Relaxed crystal structures

Zn7Sb2O12 (C2/c), relaxed in r2SCAN:
{"group": "C2/c", "cell": {"a": 8.597, "b": 8.646, "c": 13.388, "beta": 106.89}, "sites": [["Zn", "4a", 0, 0, 0], ["Zn", "4c", 0.25, 0.25, 0], ["Zn", "4e", 0, 0.8556, 0.25], ["Zn", "8f", 0.0758, 0.2365, 0.1612], ["Zn", "8f", 0.155, 0.3562, 0.5769], ["Sb", "8f", 0.1717, 0.4934, 0.3355], ["O", "8f", 0.0183, 0.2301, 0.006], ["O", "8f", 0.073, 0.4946, 0.1754], ["O", "8f", 0.1027, -0.0031, 0.1714], ["O", "8f", 0.1586, 0.265, 0.3273], ["O", "8f", 0.1747, 0.2783, 0.8352], ["O", "8f", 0.2404, 0.4971, 0.4889]]}

ZnBeO2 (I-42d), relaxed in r2SCANh:
{"group": "I-42d", "cell": {"a": 4.247, "c": 7.899}, "sites": [["Zn", "4a", 0, 0, 0], ["Be", "4b", 0, 0, 0.5], ["O", "8d", 0.3117, 0.25, 0.125]]}
